Relaxed crystal structures

Sc2Ge2O7 (Fd-3m), relaxed in r2SCAN:
{"group": "Fd-3m", "origin": 2, "cell": {"a": 9.614}, "sites": [["Sc", "16c", 0, 0, 0], ["Ge", "16d", 0.5, 0.5, 0.5], ["O", "8a", 0.125, 0.125, 0.125], ["O", "48f", 0.4178, 0.125, 0.125]]}

La3ScO6 (R-3), relaxed in r2SCAN:
{"group": "R-3", "cell": {"a": 10.002, "c": 11.42}, "sites": [["La", "18f", 0.0406, 0.2668, 0.2044], ["Sc", "3a", 0, 0, 0], ["Sc", "3b", 0, 0, 0.5], ["O", "18f", 0.0271, 0.1815, 0.8865], ["O", "18f", 0.0309, 0.2026, 0.4056]]}

KScSiO4 (P31c), relaxed in r2SCAN:
{"group": "P31c", "cell": {"a": 5.382, "c": 9.288}, "sites": [["K", "2a", 0, 0, 0], ["Sc", "2b", "1/3", "2/3", 0.2143], ["Si", "2b", "1/3", "2/3", 0.83], ["O", "2b", "1/3", "2/3", 0.0054], ["O", "6c", 0.0399, 0.3852, 0.7753]]}

KScSiO4 (Pnma), relaxed in r2SCAN:
{"group": "Pnma", "cell": {"a": 10.794, "b": 6.441, "c": 5.234}, "sites": [["K", "4a", 0, 0, 0], ["Sc", "4c", 0.2839, 0.25, 0.0169], ["Si", "4c", 0.1189, 0.25, 0.4661], ["O", "4c", 0.1417, 0.25, 0.7692], ["O", "4c", 0.4697, 0.25, 0.0936], ["O", "8d", 0.189, 0.0557, 0.32]]}

ScNb2O6 (P21/c), relaxed in r2SCAN:
{"group": "P2_1/c", "cell": {"a": 7.878, "b": 4.771, "c": 5.701, "beta": 94.06}, "sites": [["Sc", "2a", 0, 0, 0], ["Nb", "4e", 0.3274, 0.0048, 0.343], ["O", "4e", 0.1099, 0.1883, 0.3057], ["O", "4e", 0.2438, 0.7055, 0.555], ["O", "4e", 0.4377, 0.1971, 0.6386]]}

ScNb2O6 (P42/mnm), relaxed in r2SCAN:
{"group": "P4_2/mnm", "cell": {"a": 4.778, "c": 9.37}, "sites": [["Sc", "2a", 0, 0, 0], ["Nb", "4e", 0, 0, 0.3316], ["O", "4f", 0.3114, 0.3114, 0], ["O", "8j", 0.3028, 0.3028, 0.3248]]}

YScO2(O2) (Cm), relaxed in r2SCAN:
{"group": "Cm", "cell": {"a": 6.686, "b": 3.56, "c": 5.946, "beta": 96.06}, "sites": [["Y", "2a", 0, 0, 0], ["Sc", "2a", 0.3608, 0, 0.4551], ["O", "2a", 0.038, 0, 0.3876], ["O", "2a", 0.3278, 0, 0.0972], ["O", "2a", 0.5852, 0, 0.7638], ["O", "2a", 0.7765, 0, 0.6635]]}
